Relaxed structures from a DFT study of interstitial H near the interface of amorphous HfO2 on amorphous In3GaZn2O8

They can include metastable forms and reference structures, such as a clean host or a free molecule. Learned potentials proposed many of the starting structures, and made any amorphous part.

A periodic cell (Ga20HHf80In60O320Zn40, net moment 1 μB), relaxed in HSE06:
521
Lattice="11 11 0 -11 11 0 0 0 26.6804" pbc="T T T"
O 4.341 5.785 0.325
In 1.717 9.245 0.265
O 4.341 16.785 0.326
In 1.718 20.245 0.265
O -5.955 11.032 0.531
O 5.044 11.033 0.531
O -7.522 8.291 0.717
O 3.478 8.291 0.717
Ga 0.831 4.078 0.753
Ga 0.832 15.078 0.754
O -0.492 5.396 0.919
O -0.491 16.397 0.918
In -1.359 1.826 0.956
In -1.359 12.826 0.956
O 0.408 7.787 1.117
Zn -5.934 12.89 1.109
Zn 5.067 12.891 1.109
O 0.409 18.787 1.117
O -3.968 5.313 1.429
Zn -4.098 7.4 1.422
Zn 6.903 7.399 1.42
O -3.967 16.313 1.428
O -3.572 9.675 1.469
O 7.428 9.675 1.469
O -2.144 7.36 1.566
O -2.143 18.36 1.565
In -1.391 9.402 1.792
In -1.391 20.402 1.792
O 0.602 2.591 1.913
O 0.696 10.217 1.896
In -9.097 11.945 1.93
In 1.903 11.945 1.93
O 0.603 13.591 1.913
O 0.696 21.218 1.896
O 1.94 5.07 1.965
In -6.151 9.525 1.96
In 4.85 9.525 1.958
O 1.941 16.069 1.966
In 3.659 6.532 2.103
In 3.66 17.532 2.104
Zn -3.787 11.417 2.302
Zn 7.214 11.418 2.301
In -2.103 5.277 2.354
Ga 0.731 6.463 2.401
O -7.44 13.156 2.437
O 3.56 13.157 2.436
Zn -5.062 15.138 2.442
Zn 5.938 15.138 2.445
In -2.102 16.277 2.352
Ga 0.733 17.463 2.401
O -1.767 11.416 2.483
O 9.233 11.416 2.483
O -4.553 13.291 2.512
O 6.447 13.292 2.514
O -1.826 3.215 2.773
O -5.623 7.633 2.757
O 5.377 7.633 2.755
O -1.825 14.215 2.771
O -7.893 10.413 2.923
O 3.108 10.413 2.922
Zn 3.022 3.825 3.269
O 2.115 7.366 3.263
Zn 3.023 14.824 3.271
O 2.116 18.366 3.263
O 4.604 5.044 3.44
O 4.604 16.044 3.442
O 5.763 10.712 3.549
O -5.238 10.712 3.55
O -0.51 5.985 3.656
In 1.521 9.257 3.692
O -0.509 16.983 3.656
In 1.52 20.257 3.692
Zn 4.202 11.848 3.85
O -0.755 9.105 3.884
Zn -6.799 11.847 3.852
O -0.754 20.105 3.883
In 0.001 3.352 4.005
Zn -3.231 13.446 3.97
Zn 7.767 13.447 3.974
In 0.001 14.352 4.005
O -3.109 5.634 4.242
O -3.106 16.635 4.239
O 0.649 1.284 4.315
O 0.648 12.284 4.314
In -1.073 11.122 4.526
In 9.928 11.122 4.526
In -5.246 6.588 4.663
In 5.754 6.59 4.658
In -1.78 7.397 4.67
In -1.778 18.396 4.669
O 1.845 3.998 4.754
O 1.846 14.997 4.756
O -3.738 8.106 4.868
O 7.264 8.107 4.865
O -3.005 11.684 4.944
O 7.995 11.684 4.945
In -4.387 9.944 5.325
In 6.614 9.944 5.324
O -7.545 12.315 5.513
O 3.452 12.314 5.508
O -1.202 3.682 5.641
O -1.204 14.674 5.64
O 3.813 6.91 5.669
O -9.175 9.3 5.741
O 1.825 9.298 5.742
O -3.94 14.101 5.68
O 7.061 14.102 5.686
O 3.813 17.91 5.673
Ga -2.914 4.661 5.855
Ga -2.914 15.66 5.85
In 2.59 5.263 6.217
In 2.591 16.261 6.221
O -6.28 9.71 6.324
O 4.721 9.709 6.32
In -9.488 12.105 6.258
In 1.511 12.105 6.257
O -4.689 16.525 6.343
O -4.69 5.523 6.351
Ga -7.669 8.471 6.513
Ga 3.331 8.47 6.512
O -0.37 11.015 6.532
O 10.629 11.016 6.532
O -1.115 7.91 6.552
O -1.112 18.913 6.55
Ga -6.758 11.405 6.922
Ga 4.242 11.404 6.915
Zn -5.5 14.599 6.862
Zn 5.502 14.6 6.877
Zn 0.299 9.156 6.979
In -3.391 12.43 6.953
In 7.609 12.428 6.955
Zn 0.301 20.159 6.98
O -3.58 10.365 7.204
O 7.418 10.364 7.206
O -5.448 12.575 7.406
O 5.551 12.574 7.399
O -2.191 16.302 7.449
O 3.828 4.261 7.484
O -2.194 5.3 7.456
O 1.012 5.498 7.486
O 3.828 15.264 7.494
O 1.01 16.496 7.485
In -0.435 3.96 7.666
In -0.438 14.957 7.667
O 0.834 2.236 7.919
Ga -1.862 7.033 7.944
O -8.283 11.275 7.915
O 2.721 11.275 7.914
O 0.836 13.233 7.921
Ga -1.855 18.032 7.941
O -1.933 2.303 8.069
O -1.936 13.301 8.076
Zn -4.645 6.055 8.171
O 2.807 8.1 8.244
Zn -4.634 17.053 8.164
O 2.801 19.104 8.243
In -0.709 11.565 8.569
In 10.287 11.567 8.57
O 7.534 7.547 8.738
O -3.471 7.552 8.739
O -4.663 15.082 8.778
O 6.327 15.082 8.808
O 0.47 9.751 8.865
O 0.464 20.754 8.867
Zn 1.469 6.707 8.979
Zn 1.467 17.709 8.977
In 7.023 9.65 9.088
In -3.976 9.664 9.09
O -0.599 7.007 9.289
O -0.595 18.007 9.288
Zn -5.583 12.325 9.424
Zn 5.415 12.317 9.415
Zn -8.886 12.921 9.359
Zn 2.125 12.917 9.358
In 4.307 4.458 9.527
In -8.396 9.775 9.529
In 2.607 9.772 9.526
In 4.298 15.461 9.542
O -5.997 10.392 9.576
O 5.011 10.384 9.573
In -2.988 3.354 9.747
O -1.967 10.028 9.735
O 9.024 10.033 9.736
O -3.712 12.224 9.726
O 7.283 12.252 9.724
O -0.975 4.224 9.79
O -5.741 6.415 9.828
O 5.266 6.405 9.827
In -2.996 14.348 9.756
O -0.977 15.221 9.79
O -7.032 13.454 9.885
O 3.979 13.45 9.886
O 2.661 5.638 10.246
O 2.653 16.645 10.248
Ga -0.503 8.786 10.258
Ga -0.507 19.79 10.26
O -0.589 1.187 10.521
O -0.576 12.184 10.519
O 1.318 8.015 10.71
O -8.698 11.437 10.742
O 2.314 11.434 10.741
O 1.318 19.024 10.711
Ga -1.211 5.892 10.777
Ga -1.204 16.892 10.776
In -4.004 7.047 10.982
In 6.998 7.039 10.986
In 3.771 7.165 11.132
In 3.766 18.171 11.134
O 1.633 2.952 11.184
O -3.002 5.26 11.164
O -4.365 9.065 11.155
O 6.633 9.055 11.156
O 1.647 13.953 11.183
O -2.991 16.258 11.167
O -1.846 7.651 11.325
In -2.473 11.565 11.253
In 8.508 11.574 11.25
H -4.87 14.108 11.323
O -1.844 18.651 11.322
O -7.437 9.137 11.538
O 3.565 9.131 11.533
Ga -5.847 10.121 11.537
Ga 5.154 10.117 11.537
In -0.403 3.017 11.582
In -0.389 14.017 11.576
O -2.497 2.698 11.768
Zn -10.256 11.373 11.848
Zn 0.757 11.371 11.848
O -2.477 13.689 11.776
In -7.461 12.908 11.923
In 3.558 12.91 11.921
O 4.013 4.047 12.145
In 2.016 4.774 12.104
O -0.204 9.675 12.082
O 4.039 15.058 12.11
In 2.028 15.772 12.106
O -0.208 20.676 12.084
O -0.137 5.222 12.167
O -5.593 11.875 12.226
O 5.418 11.872 12.219
O -0.128 16.221 12.164
O -5.6 6.742 12.543
O 5.397 6.735 12.545
In 1.316 8.309 12.783
In 1.313 19.312 12.784
Zn -2.961 4.205 12.905
Zn -2.96 15.202 12.905
O -2.943 10.69 13.028
O 8.052 10.69 13.025
In -1.885 8.786 13.082
In -1.888 19.787 13.079
O -0.18 1.509 13.159
O 2.592 6.585 13.168
O -0.171 12.506 13.157
O 2.593 17.586 13.166
Ga 4.959 5.088 13.282
Ga 4.969 16.091 13.272
O -8.391 11.999 13.567
O 2.619 12.004 13.563
O -5.799 9.852 13.671
O 5.2 9.851 13.67
O -4.613 15.098 13.808
O 6.387 15.092 13.802
O -0.307 7.483 13.858
O -0.309 18.481 13.856
O 1.222 3.928 13.954
Zn -5.133 8.044 13.979
Zn 5.865 8.042 13.977
O 1.231 14.927 13.95
O -3.274 7.74 14.103
O 7.725 7.738 14.099
Hf -4.641 11.411 14.214
Hf 6.358 11.411 14.21
Zn -7.629 10.364 14.332
Zn 3.372 10.365 14.332
O -1.811 4.593 14.418
Hf -0.034 5.574 14.373
O -1.808 15.592 14.415
Hf -0.032 16.572 14.369
O 2.231 8.767 14.648
O 2.231 19.765 14.648
Hf 1.188 2.029 14.687
Zn -1.211 11.735 14.7
Zn 9.788 11.731 14.702
Hf 1.193 13.028 14.685
O 4.316 5.304 15.02
O 4.316 16.302 15.008
O -5.786 12.925 15.101
O 5.212 12.925 15.098
Hf 3.129 6.999 15.347
Hf 3.13 17.997 15.344
O -10.508 10.951 15.397
O 0.493 10.954 15.396
O -2.925 11.46 15.39
O 8.073 11.455 15.389
Zn -2.713 6.719 15.576
Zn -2.711 17.721 15.575
O -0.559 2.441 15.667
O -6.11 7.977 15.674
O 4.89 7.979 15.673
O -0.555 13.445 15.662
O 1.481 5.914 15.818
Hf -5.178 14.9 15.781
Hf 5.821 14.899 15.775
O 1.482 16.913 15.816
O -5.134 10.765 16.186
O 5.864 10.766 16.185
O -8.538 13.376 16.233
O 2.464 13.377 16.232
O -0.995 5.952 16.253
O -7.878 10.717 16.29
O 3.121 10.719 16.29
O -0.993 16.951 16.25
Hf -1.745 3.866 16.438
O -4.049 5.452 16.39
O -3.516 13.813 16.394
O 7.483 13.811 16.391
Hf -1.743 14.868 16.437
O -4.046 16.453 16.39
Hf -9.627 9.741 16.68
Hf 1.373 9.742 16.679
Hf -6.658 12.213 16.849
Hf 4.343 12.213 16.848
O -3.359 7.941 17.069
O 7.642 7.942 17.068
Hf -5.188 8.935 17.202
Hf 5.812 8.936 17.201
O 2.481 7.832 17.26
Hf -3.214 11.924 17.319
Hf 7.785 11.923 17.317
O -6.339 14.394 17.346
O 4.663 14.395 17.344
O 2.48 18.83 17.259
O -0.204 8.295 17.384
O -0.204 19.295 17.384
O 0.141 4.12 17.598
Hf 0.646 6.421 17.642
O 0.142 15.12 17.598
Hf 0.647 17.421 17.64
O -1.53 10.695 17.672
O 9.47 10.695 17.672
Hf 2.021 3.322 17.911
Hf 2.021 14.321 17.911
O -1.752 2.089 18.245
O -2.362 4.665 18.219
O -1.75 13.089 18.244
O -2.36 15.666 18.218
Hf -1.958 8.817 18.347
O -5.055 12.275 18.326
O 5.946 12.275 18.326
Hf -1.957 19.818 18.346
Hf -3.916 6.027 18.354
O -5.689 7.397 18.435
O 5.312 7.397 18.435
Hf -3.915 17.028 18.354
O -6.502 9.9 18.528
O 4.498 9.9 18.528
O -3.779 10.03 18.524
O 7.221 10.03 18.523
O -9.71 10.682 18.476
O 1.29 10.682 18.476
O 2.184 5.191 18.71
O -7.636 12.893 18.681
O 3.365 12.894 18.681
O 2.184 16.191 18.709
O 0.9 2.145 19.127
O 0.901 13.145 19.127
Hf -0.512 0.578 19.23
Hf -0.512 11.578 19.23
O -5.018 15.813 19.329
O 5.981 15.814 19.33
Hf -0.944 3.689 19.435
Hf -7.372 8.156 19.402
Hf 3.629 8.156 19.402
Hf -5.757 14 19.45
Hf 5.244 14 19.449
Hf -0.943 14.69 19.434
O -0.307 5.891 19.507
O -2.649 7.198 19.502
O -0.306 16.891 19.506
O -2.648 18.198 19.502
O 1.517 7.736 19.758
O 1.517 18.736 19.758
O -0.978 9.5 20
Hf -5.103 10.703 20.032
Hf 5.897 10.703 20.031
O -0.978 20.501 20
Hf -8.501 11.688 20.093
Hf 2.5 11.688 20.092
O -4.172 13.449 20.517
O 6.827 13.448 20.517
Hf 1.536 5.794 20.635
Hf 1.537 16.794 20.635
O -1.164 1.955 20.704
O -2.28 4.511 20.734
O 3.634 6.566 20.659
O -8.279 9.729 20.749
O 2.721 9.729 20.749
O -6.482 12.043 20.728
O 4.518 12.042 20.728
O -1.164 12.956 20.704
O -2.28 15.511 20.733
O 3.634 17.566 20.659
O -5.93 9.035 20.909
O 5.07 9.035 20.909
O 0.491 4.006 21.034
O -10.36 11.2 21.003
O 0.64 11.2 21.003
O 0.491 15.006 21.034
Hf -1.692 6.352 21.14
Hf -1.691 17.352 21.14
Hf 0.712 9.088 21.194
O -6.696 14.695 21.154
O 4.304 14.695 21.154
Hf 0.712 20.088 21.194
O -3.68 10.64 21.387
O 7.32 10.64 21.387
O -8.695 12.936 21.72
O 2.305 12.936 21.72
O 0.113 6.992 21.883
O 0.114 17.993 21.882
Hf -3.509 14.498 22
Hf 7.49 14.497 22
Hf 0.323 2.16 22.078
O -2.948 7.616 22.103
Hf 0.323 13.16 22.078
O -2.947 18.616 22.103
Hf 4.396 5.499 22.233
Hf 4.396 16.498 22.233
O -4.586 5.218 22.392
O -4.586 16.218 22.392
O 2.262 5.645 22.536
O 2.262 16.645 22.535
Hf -7.094 9.15 22.602
Hf 3.906 9.15 22.602
Hf -2.783 9.53 22.666
Hf 8.217 9.53 22.666
Hf -6.842 13.156 22.656
Hf 4.158 13.156 22.656
O 1.968 8.572 22.825
O -0.768 9.411 22.799
O 1.968 19.572 22.826
O -0.768 20.411 22.799
O -2.137 5.367 23.079
O -6.789 11.045 23.124
O 4.212 11.045 23.124
O -2.137 16.367 23.078
O -2.103 2.624 23.28
O -6.202 7.381 23.274
O 4.798 7.381 23.274
O -4.803 13.367 23.262
O 6.197 13.367 23.262
O -2.103 13.624 23.279
O 4.04 4.056 23.64
O 4.04 15.056 23.64
O 0.602 0.688 23.721
O 0.602 11.688 23.721
O 0.426 3.258 23.818
Hf -3.727 6.592 23.802
Hf 1.354 6.875 23.822
O 0.427 14.259 23.818
Hf -3.726 17.591 23.802
Hf 1.355 17.875 23.822
O -2.377 10.918 24.249
O 8.623 10.918 24.249
O -3.71 8.652 24.266
O 7.29 8.651 24.266
Hf -1.28 4.223 24.553
O -7.787 12.834 24.564
O 3.213 12.834 24.564
Hf -1.28 15.223 24.553
Hf -0.48 10.258 24.689
Hf -3.457 12.708 24.673
Hf 7.542 12.709 24.674
Hf -0.48 21.258 24.689
O -7.245 9.214 24.849
O 3.755 9.214 24.849
O -0.06 5.92 24.909
O -4.857 11.201 24.944
O 6.143 11.201 24.944
O -0.059 16.92 24.909
O -5.236 5.814 25.003
O 5.765 5.814 25.003
O 2.816 6.317 25.044
O 2.816 17.317 25.044
O 0.595 8.516 25.241
O 0.595 19.516 25.241
Hf 1.173 1.912 25.259
Hf -6.866 11.129 25.268
Hf 4.134 11.128 25.268
Hf 1.173 12.912 25.258
O -2.961 3.515 25.483
O -2.576 6.252 25.482
O -2.961 14.515 25.483
O -2.575 17.252 25.482
Hf 3.851 4.348 25.606
Hf -6.503 7.403 25.59
Hf 4.497 7.403 25.589
Hf 3.852 15.348 25.606
Hf -3.695 9.902 26.076
Hf 7.305 9.902 26.075
O -0.146 0.582 26.192
O -0.404 3.13 26.209
O -1.694 9.159 26.217
O -0.146 11.582 26.192
O -0.404 14.13 26.209
O -1.693 20.159 26.217
O 2.163 3.522 26.279
Zn -4.237 4.694 26.307
O 2.164 14.522 26.279
Zn -4.238 15.693 26.306
Hf -0.967 7.118 26.363
O -5.734 14.2 26.409
O 5.267 14.2 26.409
Hf -0.966 18.118 26.363
O -8.618 11.3 26.506
O 2.382 11.299 26.506
O -4.95 8.314 26.555
O 6.05 8.314 26.555
O -3.04 11.97 26.627
O 7.96 11.971 26.628
